Relaxed crystal structures

Sr8Ca18HgO27 (R-3m), relaxed in r2SCAN:
{"group": "R-3m", "cell": {"a": 10.388, "c": 25.588}, "sites": [["Sr", "6c", 0, 0, 0.3332], ["Sr", "18f", 0.3299, 0, 0], ["Ca", "18h", 0.1104, 0.8896, 0.8871], ["Ca", "18h", 0.1112, 0.8888, 0.2201], ["Ca", "18h", 0.1107, 0.8893, 0.5532], ["Hg", "3a", 0, 0, 0], ["O", "3b", 0, 0, 0.5], ["O", "6c", 0, 0, 0.1666], ["O", "18g", 0.3327, 0, 0.5], ["O", "18h", 0.1111, 0.8889, 0.0607], ["O", "18h", 0.1111, 0.8889, 0.3933], ["O", "18h", 0.1114, 0.8886, 0.7268]]}

Sr9Ca17SnO27 (R3m), relaxed in r2SCAN:
{"group": "R3m", "cell": {"a": 10.453, "c": 25.645}, "sites": [["Sr", "9b", 0.1103, 0.8897, 0], ["Sr", "9b", 0.1112, 0.8888, 0.3337], ["Sr", "9b", 0.1112, 0.8888, 0.667], ["Ca", "3a", 0, 0, 0.1137], ["Ca", "3a", 0, 0, 0.7804], ["Ca", "9b", 0.2219, 0.7781, 0.2205], ["Ca", "9b", 0.2222, 0.7778, 0.8872], ["Ca", "9b", 0.2229, 0.7771, 0.554], ["Ca", "18c", 0.0001, 0.3347, 0.4471], ["Sn", "3a", 0, 0, 0.447], ["O", "3a", 0, 0, 0.274], ["O", "3a", 0, 0, 0.6067], ["O", "3a", 0, 0, 0.9401], ["O", "9b", 0.1112, 0.8888, 0.1672], ["O", "9b", 0.1112, 0.8888, 0.8337], ["O", "9b", 0.1159, 0.8841, 0.5021], ["O", "9b", 0.2181, 0.7819, 0.0588], ["O", "9b", 0.2222, 0.7778, 0.3937], ["O", "9b", 0.2221, 0.7779, 0.7272], ["O", "18c", 0.0003, 0.3331, 0.2739]]}

Sr9Ca17BeO27 (R3m), relaxed in r2SCAN:
{"group": "R3m", "cell": {"a": 10.379, "c": 25.692}, "sites": [["Sr", "9b", 0.111, 0.889, 0], ["Sr", "9b", 0.1122, 0.8878, 0.335], ["Sr", "9b", 0.1132, 0.8868, 0.6629], ["Ca", "3a", 0, 0, 0.114], ["Ca", "3a", 0, 0, 0.4468], ["Ca", "9b", 0.2211, 0.7789, 0.2189], ["Ca", "9b", 0.2236, 0.7764, 0.8887], ["Ca", "9b", 0.2258, 0.7742, 0.5502], ["Ca", "18c", 0.0031, 0.3426, 0.4484], ["Be", "3a", 0, 0, 0.7423], ["O", "3a", 0, 0, 0.2791], ["O", "3a", 0, 0, 0.6046], ["O", "3a", 0, 0, 0.9396], ["O", "9b", 0.1104, 0.8896, 0.1668], ["O", "9b", 0.1128, 0.8872, 0.4988], ["O", "9b", 0.1204, 0.8796, 0.8385], ["O", "9b", 0.2215, 0.7785, 0.7263], ["O", "9b", 0.2218, 0.7782, 0.0603], ["O", "9b", 0.2438, 0.7562, 0.3965], ["O", "18c", 0.0009, 0.337, 0.9412]]}

Sr9Ca17PbO27 (R3m), relaxed in r2SCAN:
{"group": "R3m", "cell": {"a": 10.464, "c": 25.676}, "sites": [["Sr", "9b", 0.1101, 0.8899, 0], ["Sr", "9b", 0.1113, 0.8887, 0.3338], ["Sr", "9b", 0.1112, 0.8888, 0.6672], ["Ca", "3a", 0, 0, 0.1138], ["Ca", "3a", 0, 0, 0.7806], ["Ca", "9b", 0.2216, 0.7784, 0.221], ["Ca", "9b", 0.2222, 0.7778, 0.8874], ["Ca", "9b", 0.2229, 0.7771, 0.554], ["Ca", "18c", 0.0019, 0.3334, 0.7805], ["Pb", "3a", 0, 0, 0.4474], ["O", "3a", 0, 0, 0.2741], ["O", "3a", 0, 0, 0.6069], ["O", "3a", 0, 0, 0.9399], ["O", "9b", 0.1112, 0.8888, 0.1673], ["O", "9b", 0.1114, 0.8886, 0.8337], ["O", "9b", 0.1166, 0.8834, 0.5028], ["O", "9b", 0.2166, 0.7834, 0.0582], ["O", "9b", 0.2222, 0.7778, 0.3939], ["O", "9b", 0.2221, 0.7779, 0.7274], ["O", "18c", 0.0003, 0.3341, 0.9407]]}

Sr9Ca17CdO27 (R3m), relaxed in r2SCAN:
{"group": "R3m", "cell": {"a": 10.416, "c": 25.57}, "sites": [["Sr", "9b", 0.1108, 0.8892, 0], ["Sr", "9b", 0.1111, 0.8889, 0.3329], ["Sr", "9b", 0.111, 0.889, 0.6662], ["Ca", "3a", 0, 0, 0.4463], ["Ca", "3a", 0, 0, 0.7796], ["Ca", "9b", 0.2224, 0.7776, 0.2197], ["Ca", "9b", 0.2222, 0.7778, 0.553], ["Ca", "9b", 0.2228, 0.7772, 0.8857], ["Ca", "18c", 0, 0.3326, 0.113], ["Cd", "3a", 0, 0, 0.1125], ["O", "3a", 0, 0, 0.2726], ["O", "3a", 0, 0, 0.6062], ["O", "3a", 0, 0, 0.9397], ["O", "9b", 0.1111, 0.8889, 0.4997], ["O", "9b", 0.1112, 0.8888, 0.8329], ["O", "9b", 0.1119, 0.8881, 0.1666], ["O", "9b", 0.2212, 0.7788, 0.7261], ["O", "9b", 0.2221, 0.7779, 0.0597], ["O", "9b", 0.2222, 0.7778, 0.393], ["O", "18c", 0, 0.3333, 0.9396]]}

Sr9Ca17ZnO27 (R3m), relaxed in r2SCAN:
{"group": "R3m", "cell": {"a": 10.393, "c": 25.536}, "sites": [["Sr", "9b", 0.1114, 0.8886, 0], ["Sr", "9b", 0.1109, 0.8891, 0.3338], ["Sr", "9b", 0.1117, 0.8883, 0.6682], ["Ca", "3a", 0, 0, 0.4476], ["Ca", "3a", 0, 0, 0.7809], ["Ca", "9b", 0.2224, 0.7776, 0.2214], ["Ca", "9b", 0.222, 0.778, 0.5538], ["Ca", "9b", 0.2244, 0.7756, 0.8851], ["Ca", "18c", 0.0017, 0.337, 0.7814], ["Zn", "3a", 0, 0, 0.102], ["O", "3a", 0, 0, 0.2735], ["O", "3a", 0, 0, 0.6096], ["O", "3a", 0, 0, 0.9405], ["O", "9b", 0.1107, 0.8893, 0.501], ["O", "9b", 0.1114, 0.8886, 0.8337], ["O", "9b", 0.1133, 0.8867, 0.1681], ["O", "9b", 0.2219, 0.7781, 0.0606], ["O", "9b", 0.2221, 0.7779, 0.3941], ["O", "9b", 0.2287, 0.7713, 0.73], ["O", "18c", 0.0001, 0.3344, 0.2745]]}

Sr8Ca18MgO27 (R-3m), relaxed in r2SCAN:
{"group": "R-3m", "cell": {"a": 10.367, "c": 25.448}, "sites": [["Sr", "6c", 0, 0, 0.3329], ["Sr", "18f", 0.3295, 0, 0], ["Ca", "18h", 0.1096, 0.8904, 0.8883], ["Ca", "18h", 0.1109, 0.8891, 0.2199], ["Ca", "18h", 0.1109, 0.8891, 0.5534], ["Mg", "3a", 0, 0, 0], ["O", "3b", 0, 0, 0.5], ["O", "6c", 0, 0, 0.1663], ["O", "18g", 0.3319, 0, 0.5], ["O", "18h", 0.1034, 0.8966, 0.0558], ["O", "18h", 0.1106, 0.8894, 0.3938], ["O", "18h", 0.1111, 0.8889, 0.727]]}

BaSr8Ca18O27 (R-3m), relaxed in r2SCAN:
{"group": "R-3m", "cell": {"a": 10.45, "c": 25.711}, "sites": [["Ba", "3a", 0, 0, 0], ["Sr", "6c", 0, 0, 0.3335], ["Sr", "18f", 0.3346, 0, 0], ["Ca", "18h", 0.1113, 0.8887, 0.22], ["Ca", "18h", 0.1109, 0.8891, 0.5531], ["Ca", "18h", 0.1117, 0.8883, 0.8859], ["O", "3b", 0, 0, 0.5], ["O", "6c", 0, 0, 0.1669], ["O", "18g", 0.3339, 0, 0.5], ["O", "18h", 0.1114, 0.8886, 0.3931], ["O", "18h", 0.1113, 0.8887, 0.7265], ["O", "18h", 0.1146, 0.8854, 0.0622]]}
